Relaxed crystal structures

Mg3SiTe (R-3m), relaxed in r2SCAN+rVV10:
{"group": "R-3m", "cell": {"a": 4.53, "c": 43.475}, "sites": [["Mg", "6c", 0, 0, 0.0615], ["Mg", "6c", 0, 0, 0.2271], ["Mg", "6c", 0, 0, 0.3541], ["Si", "6c", 0, 0, 0.2912], ["Te", "6c", 0, 0, 0.1271]]}

Mg3SiSe (R-3m), relaxed in r2SCAN+rVV10:
{"group": "R-3m", "cell": {"a": 4.451, "c": 39.627}, "sites": [["Mg", "6c", 0, 0, 0.0668], ["Mg", "6c", 0, 0, 0.2128], ["Mg", "6c", 0, 0, 0.3559], ["Si", "6c", 0, 0, 0.2864], ["Se", "6c", 0, 0, 0.1321]]}

Mg3GeTe (R-3m), relaxed in r2SCAN+rVV10:
{"group": "R-3m", "cell": {"a": 4.542, "c": 43.537}, "sites": [["Mg", "6c", 0, 0, 0.0617], ["Mg", "6c", 0, 0, 0.2268], ["Mg", "6c", 0, 0, 0.3541], ["Ge", "6c", 0, 0, 0.2911], ["Te", "6c", 0, 0, 0.1271]]}

Mg3GeTe (Pmm2), relaxed in r2SCAN+rVV10:
{"group": "Pmm2", "cell": {"a": 4.469, "b": 13.808, "c": 6.422}, "sites": [["Ge", "1a", 0, 0, 0], ["Mg", "1c", 0.5, 0, 0.2517], ["Mg", "1c", 0.5, 0, 0.7531], ["Ge", "2h", 0.5, 0.1604, 0.5109], ["Mg", "2g", 0, 0.1688, 0.7558], ["Mg", "2g", 0, 0.15, 0.2771], ["Te", "2g", 0, 0.3321, 0.0404], ["Mg", "2h", 0.5, 0.3277, 0.3172], ["Te", "1d", 0.5, 0.5, 0.5437], ["Mg", "1b", 0, 0.5, 0.7953]]}

Mg3GeTe (P4/nmm), relaxed in r2SCAN+rVV10:
{"group": "P4/nmm", "origin": 2, "cell": {"a": 4.551, "c": 12.365}, "sites": [["Mg", "2a", 0.75, 0.25, 0], ["Mg", "4f", 0.75, 0.25, 0.2555], ["Ge", "2c", 0.25, 0.25, 0.1279], ["Te", "2c", 0.25, 0.25, 0.6118]]}

Mg3SiPo (R-3m), relaxed in r2SCAN+rVV10:
{"group": "R-3m", "cell": {"a": 4.559, "c": 44.151}, "sites": [["Mg", "6c", 0, 0, 0.0609], ["Mg", "6c", 0, 0, 0.2298], ["Mg", "6c", 0, 0, 0.3539], ["Si", "6c", 0, 0, 0.2921], ["Po", "6c", 0, 0, 0.1279]]}

Mg3SiTe (P63mc), relaxed in r2SCAN+rVV10:
{"group": "P6_3mc", "cell": {"a": 4.529, "c": 28.952}, "sites": [["Mg", "2b", "1/3", "2/3", 0.3424], ["Mg", "2b", "1/3", "2/3", 0.1574], ["Mg", "2a", 0, 0, 0.2187], ["Mg", "2a", 0, 0, 0.4093], ["Mg", "2b", "1/3", "2/3", 0.7811], ["Mg", "2b", "1/3", "2/3", 0.5904], ["Si", "2a", 0, 0, 0.3132], ["Si", "2b", "1/3", "2/3", 0.6867], ["Te", "2b", "1/3", "2/3", 0.4409], ["Te", "2b", "1/3", "2/3", 0.059]]}
